Tetragonal NaLaPI from first principles

This crystal was derived from NaLaAsI (P4/mmm; itself a randomly generated crystal) by replacing As by P.

How was it computed?
VASP relaxed the cell in PBE, with PBE PAW potentials (Na_pv, P, I, La), a 450 eV cutoff, Gaussian smearing of 0.02 eV. That geometry also served for the hybrid HSE06 (VASP). A copy was also relaxed with the machine-learned potential PET-OMat-S.

Computing times, on virtual CPUs of a shared server
Method | k-points | One run
PBE (VASP) | 7×7×4 | not given
HSE06 (VASP) | 4×4×3 | not given
G0W0@PBE (VASP) | 3×3×2 | not given
G0W0@PBE (ABINIT) | 3×3×2 | 7 min on 8 CPUs
PET-OMat-S | n/a | under 1 s on 1 CPU
One run is the wall time to compute the 4-atom cell from scratch, at fixed geometry with those k-points, plus any analysis of its bands, orbitals and charges, which differs between methods.

A machine-learned potential finds that this structure, once disturbed, distorts and gains at least 7 meV per atom. Spin-orbit coupling is left out of the properties listed below, though the crystal holds I. The formation energy's elemental references include the I2 molecule and orthorhombic P.

Where are the atoms?
The crystal is tetragonal (P4/mmm). Its primitive cell in extended XYZ format, in Å:
4
Lattice="4.2737 0 0 0 4.2737 0 0 0 6.6509" pbc="T T T"
Na 2.137 2.137 3.325
P 2.137 2.137 0
I 0 0 3.325
La 0 0 0

What does the calculation predict?
Method | Band gap (eV) | Formation energy (eV/atom) | Volume per atom (Å³) | Bulk modulus (GPa)
PBE | 0.33 | −1.241 | 30.37 | 41
PET-OMat-S | n/a | −1.238 | 30.44 | 39
HSE06 | 0.71 | n/a | n/a | n/a

In PBE the gap is direct; the valence edge is mainly P p; the conduction edge is mainly La d. Local-orbital PBE+D3 in the program CP2K disagrees on the band gap, giving 0.04 eV. The hybrid PBE0@PBE in the program GPAW has no result, as it didn't converge within the allowed steps.

What is known of its stability?
At 0 K, PBE finds it unstable, with imaginary vibration at the zone centre (down to 67i cm⁻¹).